Relaxed structures: W3Pd on amorphous SiO2

The learned potential PET-MAD made the oxide and the electrode by melting and quenching. DFT then relaxed the atoms toward forces of 0.1 eV/Å.

A periodic stack of oxide and electrode (O68Pd20Si34W58), relaxed in r2SCAN:
180
Lattice="10.5 0 0 0 10.5 0 0 0 25.1247" pbc="T T T"
O 5.744 3.986 0.108
O 8.585 3.321 0.599
Si 3.417 6.499 0.648
O 4.98 10.058 0.588
O 7.543 10.464 0.582
O 2.573 5.114 0.789
Si 6.22 5.384 0.785
Si 3.725 0.565 0.974
O 0.584 3.304 1.198
O 4.91 6.23 1.162
Si 10.23 7.467 1.277
O 2.43 10.23 1.447
O 2.787 7.669 1.544
O 0.278 5.968 1.569
O 8.666 7.468 1.633
Si 9.617 2.808 1.735
Si 1.286 4.703 1.679
O 9.423 1.187 1.984
Si 7.892 0.546 2.06
O 7.192 5.364 2.092
O 4.06 1.611 2.164
O 0.456 8.585 2.2
Si 2.032 8.901 2.25
O 7.066 1.885 2.456
Si 7.86 6.676 2.808
O 9.338 3.666 3.08
O 1.713 4.384 3.208
O 7.451 9.982 3.203
O 6.61 7.562 3.283
Si 4.333 2.157 3.671
O 5.412 3.432 3.674
O 2.493 9.103 3.794
Si 6.629 2.333 3.954
O 3.227 6.619 4.022
O 8.82 6.553 4.09
Si 6.58 8.928 4.128
O 4.955 8.945 4.438
O 5.479 1.224 4.461
O 2.955 2.407 4.455
Si 3.573 8.152 4.537
Si 1.812 3.55 4.593
Si 9.355 3.403 4.68
O 7.942 2.558 4.89
O 0.381 2.831 4.952
O 0.658 6.603 5.112
Si 2.217 6.274 5.302
O 9.249 4.691 5.64
Si 9.555 6.363 5.575
O 7.283 8.928 5.561
O 2.321 4.687 5.666
O 3.008 7.641 6.067
Pd 2.028 10.092 7.28
W 7.543 8.779 7.456
Pd 5.075 10.267 7.498
Pd 8.045 4.553 7.724
W 9.725 9.959 7.959
Pd 4.027 2.109 8.054
Pd 9.786 2.369 8.114
W 9.283 7.056 8.159
W 3.649 8.198 8.189
Pd 7.423 1.01 8.343
Pd 1.748 3.714 8.63
Pd 1.473 6.663 8.599
Pd 3.907 5.36 8.655
Pd 6.23 6.859 8.686
W 1.344 1.126 9.15
W 5.937 3.838 9.054
W 10.051 4.812 9.454
W 0.895 8.968 9.674
W 3.533 10.202 9.841
W 5.951 9.397 9.894
W 9.446 0.563 10.201
W 8.215 2.989 10.231
W 8.459 8.428 10.235
W 5.792 1.612 10.371
W 3.377 2.727 10.449
W 7.861 5.663 10.399
W 4.09 7.306 10.506
W 2.321 5.448 10.875
W 0.009 6.795 11.044
W 0.588 3.276 11.303
W 5.388 4.347 11.524
W 1.655 0.827 11.644
Pd 6.369 7.354 11.724
W 2.163 8.31 12.038
W 7.284 10.126 12.139
Pd 10.126 9.384 12.191
W 4.526 9.417 12.405
W 9.042 4.357 12.473
Pd 6.969 2.5 12.621
Pd 4.41 1.461 12.685
W 9.511 1.406 12.832
W 2.929 3.744 12.886
W 4.187 6.187 13.066
Pd 8.784 7.179 13.053
Pd 0.97 5.899 13.37
W 6.965 5.405 13.809
W 0.644 3.031 14.078
W 6.203 8.319 14.12
W 1.624 10.364 14.076
W 5.205 3.485 14.562
W 8.524 9.957 14.575
W 6.243 0.803 14.713
W 2.886 7.804 14.668
W 0.117 8.345 14.655
W 8.317 2.585 14.903
W 3.003 1.898 15.136
W 9.578 4.983 15.136
W 2.71 5.034 15.237
W 5.269 6.382 15.717
W 4.237 9.959 15.72
W 8.144 7.15 15.809
W 0.174 0.934 15.901
W 7.039 4.352 16.472
W 0.896 6.776 16.507
Pd 1.26 3.504 16.756
W 1.832 9.58 16.751
W 4.285 3.958 16.912
W 6.602 9.003 16.889
W 8.171 0.584 17.023
W 5.431 1.543 17.032
W 3.527 7.545 17.146
W 9.66 8.927 17.075
Pd 9.26 3.071 17.384
W 2.809 1.448 17.523
W 9.154 5.759 17.634
W 6.674 6.426 17.955
Pd 2.427 5.468 18.247
Pd 4.235 9.782 18.444
O 6.86 1.398 18.595
Si 6.503 8.811 19.534
O 8.986 2.251 19.738
Si 7.37 2.027 19.996
O 1.358 2.176 20.018
O 6.176 7.141 19.956
O 4.028 2.782 20.296
O 6.582 3.392 20.37
Si 10.325 2.281 20.64
O 0.984 5.98 20.605
O 5.412 9.699 20.611
O 7.674 9.097 20.771
Si 2.635 2.434 21.036
O 4.81 5.242 20.977
Si 5.159 3.666 21.085
O 7.137 1.107 21.32
O 10.232 3.723 21.413
Si 5.823 6.433 21.388
O 10.239 1.015 21.618
Si 6.671 10.079 21.631
Si 0.958 4.73 21.719
O 2.734 7.596 21.762
O 2.251 3.778 21.857
Si 1.238 7.044 21.862
O 2.903 1.204 22.026
O 7.105 5.74 22.093
O 0.277 8.273 22.23
O 5.208 7.524 22.406
O 5.057 3.294 22.665
O 1.024 5.804 22.95
Si 3.749 7.948 22.969
Si 10.257 0.766 23.206
O 8.503 7.544 23.213
O 3.549 9.515 23.323
O 6.452 9.904 23.255
Si 2.75 0.422 23.425
O 7.489 3.11 23.355
Si 7.948 6.068 23.444
Si 9.771 8.462 23.5
O 9.291 10.015 23.542
O 1.181 0.214 23.695
O 9.124 4.961 23.726
O 9.917 2.214 23.85
Si 5.993 3.031 23.952
Si 8.854 3.406 24.137
O 3.427 7.019 24.24
O 5.83 1.561 24.504
O 3.274 1.268 24.701
O 6.979 6.157 24.713
Si 6.231 0.04 24.751
O 10.466 7.945 24.866

A periodic stack of oxide and electrode (O68Pd20Si34W58), relaxed in r2SCAN:
180
Lattice="10.5 0 0 0 10.5 0 0 0 26.9763" pbc="T T T"
O 1.975 7.438 0.177
O 6.617 7.867 0.315
O 5.321 5.49 0.373
Si 3.158 8.453 0.624
Si 5.008 3.976 0.869
O 9.042 4.106 1.051
Si 10.41 4.988 1.067
O 6.437 3.318 1.236
Si 5.672 6.871 1.163
O 7.066 10.366 1.158
O 1.248 4.115 1.318
O 4.274 7.635 1.469
O 2.658 9.713 1.499
O 2.327 1.844 1.895
Si 7.887 3.408 1.955
O 3.892 4.033 2.047
Si 2.385 3.427 2.238
O 10.238 6.115 2.214
O 8.361 1.909 2.286
Si 7.827 0.396 2.47
O 6.482 6.471 2.508
Si 2.406 0.382 2.586
O 9.088 9.93 2.719
O 7.669 4.239 3.331
O 1.043 0.068 3.367
O 6.811 0.331 3.715
O 3.601 0.471 3.673
Si 10.126 6.63 3.744
O 2.052 3.754 3.774
Si 7.213 5.731 3.752
O 0.104 8.156 3.844
Si 10.256 9.722 3.812
O 8.561 6.508 4.215
O 4.801 7.912 4.467
O 0.661 5.801 4.658
Si 1.932 4.852 4.949
O 6.077 5.631 4.934
O 3.344 5.695 5.054
Si 4.726 6.461 5.23
Si 6.61 0.594 5.296
Si 3.722 0.809 5.251
O 9.787 10.203 5.267
O 5.219 1.419 5.492
O 2.533 1.686 5.807
O 7.877 1.352 5.923
Si 4.967 8.781 5.852
O 6.351 9.597 5.963
O 3.732 9.818 5.995
O 10.478 2.122 6.12
Si 9.421 0.912 6.294
O 1.688 4.098 6.326
O 4.832 7.327 6.732
Si 1.453 2.526 6.777
O 9.417 0.354 7.785
Pd 2.063 8.261 8.126
Pd 3.88 0.151 8.303
Pd 7.75 7.777 8.823
W 4.472 6.984 8.898
Pd 1.952 2.504 9.018
Pd 1.828 5.464 9.131
Pd 6.186 1.368 9.177
Pd 9.302 5.594 9.462
W 10.056 0.833 9.562
W 4.405 4.544 9.55
W 7.071 3.983 9.701
W 10.296 8.55 9.789
W 1.986 10.228 9.925
W 4.846 9.077 10.285
W 4.003 1.725 10.494
W 6.531 6.333 10.499
Pd 7.692 9.81 10.528
W 10.487 3.377 10.58
Pd 2.381 7.672 10.703
Pd 8.109 1.927 10.968
W 0.607 5.938 11.415
W 2.735 4.155 11.517
W 8.79 7.4 11.516
W 1.496 1.566 11.622
W 5.564 3.767 11.739
W 10.125 10.071 11.82
W 5.818 0.76 11.861
W 8.5 4.497 11.938
W 4.326 6.418 11.946
W 3.353 9.815 12.245
W 6.229 8.389 12.456
Pd 0.851 8.284 13.028
Pd 9.662 1.855 13.125
W 3.768 2.126 13.35
W 7.7 10.487 13.329
W 1.215 3.611 13.515
W 6.761 2.613 13.62
W 6.938 5.861 13.616
W 9.977 5.936 13.703
W 2.267 6.004 13.866
Pd 8.637 8.089 14.013
W 1.638 0.678 14.1
W 4.682 7.655 14.328
W 4.639 4.747 14.389
W 5.166 10.415 14.565
Pd 8.986 3.817 14.714
W 2.485 8.83 14.977
W 9.754 10.151 15.09
W 0.33 7.628 15.728
W 7.71 1.36 15.76
W 0.197 2.094 15.763
W 5.087 2.342 15.848
W 2.627 3.466 15.803
W 7.047 9.035 15.885
W 6.868 4.234 16.04
W 8.614 6.225 16.107
W 0.546 5.012 16.233
W 2.997 0.792 16.292
W 3.009 6.357 16.352
W 5.825 6.605 16.468
W 4.186 8.736 17.055
W 0.897 10.17 17.211
W 5.656 0.312 17.529
W 9.138 3.493 17.462
W 4.723 4.525 17.594
Pd 9.266 8.635 17.652
W 8.951 0.832 17.848
W 1.153 2.306 18.108
W 6.812 2.592 18.247
Pd 1.656 7.783 18.195
W 2.166 4.848 18.284
W 6.552 8.39 18.267
W 3.827 2.32 18.401
Pd 7.219 5.455 18.514
W 3.043 10.447 18.834
Pd 4.269 6.81 18.89
Pd 7.187 0.236 19.668
Si 9.46 8.203 19.851
Pd 5.299 3.725 20.08
O 8.479 6.762 20.072
O 0.81 2.328 20.625
O 2.32 10.484 20.675
O 10.435 4.874 20.771
O 0.066 7.481 20.944
O 8.87 9.338 20.925
Si 9.579 6.199 21.149
Si 1.494 1.058 21.493
Si 10.444 3.428 21.48
O 8.931 2.971 21.629
O 6.387 3.041 22.15
O 0.185 0.401 22.232
O 7.972 0.66 22.332
Si 9.254 10.142 22.27
O 2.471 1.873 22.532
Si 7.809 2.236 22.474
O 8.781 6.009 22.545
O 3.505 7.133 22.476
O 6.35 7.345 22.783
O 0.581 3.555 22.977
O 2.988 4.58 22.982
Si 4.84 7.613 23.337
Si 2.127 3.237 23.352
Si 7.521 6.426 23.478
O 9.195 9.278 23.614
Si 6.393 3.57 23.739
Si 3.116 6.042 23.676
O 4.684 9.159 23.782
O 6.766 5.095 23.969
O 7.704 2.637 24.073
O 5.01 3.169 24.383
O 4.475 6.489 24.514
O 1.873 6.224 24.689
O 8.138 7.196 24.753
O 2.451 2.932 24.91
Si 9.15 8.444 24.983
O 4.023 0.862 25.176
Si 4.655 9.891 25.226
Si 3.939 2.45 25.344
O 0.148 8.003 25.334
O 6.17 9.982 25.746
Si 1.057 6.835 25.956
O 3.777 8.996 26.221
O 8.598 9.279 26.252
O 0.106 5.697 26.603
O 4.289 2.987 26.8
Si 7.116 9.354 26.886

A periodic stack of oxide and electrode (O68Pd20Si34W58), relaxed in r2SCAN:
180
Lattice="10.5 0 0 0 10.5 0 0 0 27.8947" pbc="T T T"
O 4.679 1.828 0.083
O 7.713 8.86 0.639
Si 9.06 7.965 0.852
Si 6.214 9.278 1.032
O 2.623 0.589 1.105
O 10.043 9.068 1.467
Si 5.229 1.694 1.59
O 6.009 0.28 1.701
O 9.227 6.666 1.842
O 5.847 3.128 2.146
O 5.876 8.098 2.064
O 0.438 0.774 2.256
O 1.393 6.413 2.364
O 3.566 4.749 2.49
Si 2.03 1.077 2.577
O 3.914 1.981 2.649
Si 9.969 10.101 2.691
Si 10.356 6.047 2.846
O 10.299 4.429 2.946
Si 4.483 3.527 3.022
Si 2.769 6.037 3.145
O 8.503 0.205 3.159
O 1.61 2.525 3.31
O 3.824 7.249 3.262
Si 5.347 7.72 3.508
O 2.557 10.451 3.653
Si 0.252 3.209 3.925
O 0.029 9.344 4.005
O 9.38 2.391 4.236
O 6.245 6.606 4.31
O 10.06 6.601 4.335
O 5.515 9.052 4.42
Si 8.409 1.12 4.529
O 4.745 3.764 4.579
O 2.331 5.744 4.658
O 6.851 1.528 4.924
Si 2.828 10.447 5.248
O 3.984 1.121 5.387
O 0.781 3.727 5.38
Si 10.428 9.774 5.564
O 9.134 0.259 5.719
O 1.343 0.017 5.948
Si 5.529 1.343 5.91
Si 1.717 4.932 5.904
Si 6.636 6.473 5.899
Si 9.871 6.818 5.921
Si 5.178 9.086 6.012
O 3.55 9.156 5.983
Si 4.666 4.079 6.179
O 8.25 6.444 6.15
O 10.152 8.367 6.33
O 5.808 5.2 6.472
O 3.121 4.405 6.605
O 0.617 5.949 6.645
O 5.929 7.782 6.662
O 5.844 10.423 6.656
O 5.283 2.687 6.841
Pd 8.941 3.553 7.911
Pd 8.658 7.347 8.78
Pd 2.251 1.557 9.236
W 6.094 7.9 9.185
Pd 5.647 0.044 9.273
Pd 3.636 6.747 9.31
Pd 0.383 9.18 9.314
Pd 3.172 9.401 9.343
W 4.993 2.562 9.4
W 0.909 6.267 9.409
W 0.364 3.64 9.591
Pd 9.932 1.202 9.732
W 5.812 5.103 9.684
W 7.529 2.592 9.82
W 2.909 4.313 10.102
W 8.794 5.089 10.2
W 7.931 9.695 10.417
W 9.752 7.723 11.123
W 7.036 6.882 11.242
W 3.966 0.649 11.259
W 2.245 7.841 11.339
W 1.475 10.357 11.415
W 5.104 8.719 11.451
W 6.684 1.086 11.714
W 1.499 2.485 11.705
W 4.44 5.944 11.745
W 9.204 3.002 11.804
W 4.531 3.226 11.759
W 1.044 5.417 11.807
Pd 6.865 4.278 12.139
W 9.632 0.349 12.365
W 9.178 5.811 12.812
W 7.871 8.94 12.83
W 0.334 8.306 13.378
Pd 2.897 9.579 13.506
W 2.993 1.763 13.732
W 2.925 4.338 13.686
W 2.995 7.003 13.712
Pd 5.817 7.345 13.738
Pd 5.53 10.212 13.771
W 0.026 3.207 13.927
Pd 5.72 2.378 13.996
W 8.152 1.342 14.32
W 0.827 0.675 14.412
Pd 0.789 5.819 14.606
Pd 8.073 4.191 14.665
W 5.271 4.927 14.65
W 8.906 6.99 15.18
W 9.39 9.74 15.245
W 7.004 8.906 15.541
W 1.486 8.425 15.789
Pd 4.241 8.491 15.802
W 1.486 3.484 15.992
W 2.887 0.392 16.139
W 4.055 2.998 16.108
W 3.205 5.878 16.198
W 6.305 6.602 16.439
W 9.57 2.116 16.479
W 6.79 2.71 16.477
W 5.554 0.434 16.587
W 8.392 4.98 17.249
W 0.42 6.051 17.164
W 8.019 0.21 17.444
W 0.29 10.165 17.433
W 9.058 7.944 17.535
W 5.369 4.694 17.921
W 1.792 1.81 17.97
W 6.248 8.763 18.131
W 4.229 7.142 18.22
W 2.733 4.439 18.294
W 4.527 2.067 18.381
W 0.045 3.822 18.357
Pd 1.592 7.926 18.435
Pd 3.707 9.847 18.451
W 7.413 3.237 18.797
W 7.167 6.441 18.972
Pd 9.563 1.479 19.228
Pd 6.374 0.583 19.485
O 9.018 8.871 20.488
O 1.465 8.24 21.123
Si 10.48 8.879 21.323
O 7.057 7.273 21.366
O 0.25 10.474 21.47
O 4.285 7.934 21.601
O 2.637 5.982 21.772
Si 8.186 8.415 21.843
Si 2.697 7.59 21.959
O 5.2 5.469 22.064
Si 5.581 7.051 22.119
O 0.842 2.347 22.393
O 3.155 3.641 22.646
O 9.659 8.121 22.586
Si 3.718 5.143 22.66
Si 0.379 0.856 22.795
O 7.354 9.349 22.902
Si 1.702 3.358 23.318
O 2.459 7.912 23.541
O 0.865 4.719 23.675
O 5.849 7.451 23.669
O 9.557 0.771 23.797
O 1.319 0.107 23.937
O 3.739 5.742 24.186
Si 6.669 8.718 24.261
O 1.992 2.642 24.729
Si 2.944 7.021 24.821
Si 0.036 0.131 24.981
O 9.761 6.39 25.011
Si 0.52 5.372 25.139
O 5.63 9.668 25.071
O 7.814 8.177 25.26
O 10.199 9.159 25.528
O 1.725 6.343 25.645
Si 9.318 7.796 25.716
O 3.746 7.987 25.837
O 0.199 1.279 26.131
Si 1.131 2.631 26.093
O 0.352 4.074 26.152
Si 4.504 9.366 26.227
O 3.438 0.085 26.463
O 2.232 2.437 27.25
O 9.425 7.431 27.284
Si 3.207 1.204 27.628
O 5.264 9.171 27.639
